Relaxed point defects in Cr5N6 (P63/mcm)

Each is one defect in a periodic cell, named by the atoms that it adds and removes. Nearby atoms may have rearranged, and its site needn't be the most stable one. Unless it was free, the lattice is the bulk crystal's, which may come from another functional.

One interstitial Cu atom (Cr40CuN48, net moment 1 μB), relaxed in r2SCAN with the lattice free:
89
Lattice="4.7173 -8.1863 0.0001 14.152 -8.1862 0.0003 4.7174 -16.3726 10.0498" pbc="T T T"
N 17.254 -16.386 1.315
N 14.972 -14.964 1.292
N 12.607 -13.71 1.315
N 10.176 -12.302 1.318
N 14.893 -12.285 1.317
N 7.894 -10.874 1.317
N 12.62 -10.877 1.321
N 5.525 -9.622 1.316
N 10.254 -9.626 1.293
N 7.811 -8.202 1.292
N 5.53 -6.773 1.32
N 3.181 -5.52 1.315
Cr 18.104 -17.72 2.508
Cr 15.707 -16.385 2.513
Cr 13.381 -15.04 2.512
Cr 11.028 -13.627 2.509
Cr 15.749 -13.618 2.501
Cr 8.621 -12.291 2.504
Cr 13.339 -12.29 2.506
Cr 6.31 -10.954 2.502
Cr 11.032 -10.964 2.5
Cr 8.664 -9.545 2.517
Cr 6.254 -8.197 2.5
Cr 3.952 -6.861 2.504
N 17.326 -19.057 3.693
N 14.975 -17.81 3.683
N 12.527 -16.384 3.684
N 10.25 -14.963 3.693
N 14.971 -14.957 3.685
N 7.895 -13.708 3.687
N 12.613 -13.71 3.693
N 5.459 -12.288 3.69
N 10.174 -12.29 3.691
N 7.89 -10.871 3.695
N 5.537 -9.617 3.688
N 3.1 -8.195 3.695
Cr 18.877 -21.846 5.01
Cr 14.159 -19.125 5.012
Cr 11.799 -17.752 5.011
Cr 16.516 -17.757 5.011
Cr 7.081 -15.026 5.011
Cr 11.799 -15.034 5.011
Cr 9.437 -13.659 5.011
Cr 4.721 -10.938 5.01
N 20.497 -24.567 6.327
N 18.065 -23.149 6.328
N 15.702 -21.896 6.329
N 13.421 -20.474 6.332
N 18.14 -20.476 6.331
N 10.99 -19.058 6.326
N 15.706 -19.057 6.329
N 8.622 -17.81 6.338
N 13.343 -17.803 6.333
N 11.07 -16.383 6.338
N 8.626 -14.957 6.337
N 6.268 -13.708 6.334
Cr 19.645 -25.907 7.514
Cr 17.344 -24.569 7.521
Cr 14.934 -23.226 7.509
Cr 12.566 -21.804 7.52
Cr 17.287 -21.813 7.512
Cr 10.259 -20.477 7.517
Cr 14.976 -20.477 7.516
Cr 7.848 -19.15 7.521
Cr 12.57 -19.14 7.519
Cr 10.216 -17.731 7.504
Cr 7.891 -16.385 7.509
Cr 5.493 -15.047 7.517
N 20.412 -27.25 8.701
N 18.072 -25.994 8.706
N 15.787 -24.575 8.729
N 13.342 -23.15 8.729
N 18.068 -23.146 8.701
N 10.982 -21.893 8.706
N 15.707 -21.896 8.707
N 8.704 -20.488 8.703
N 13.422 -20.471 8.704
N 10.986 -19.06 8.705
N 8.626 -17.812 8.729
N 6.344 -16.386 8.706
Cr 21.287 -31.356 10.036
Cr 18.875 -29.956 10.036
Cr 18.875 -27.295 10.036
Cr 16.571 -25.955 10.037
Cu 14.157 -24.566 10.036
Cr 11.745 -23.17 10.036
Cr 9.44 -21.831 10.036
Cr 9.44 -19.17 10.036
Cr 7.027 -17.769 10.034
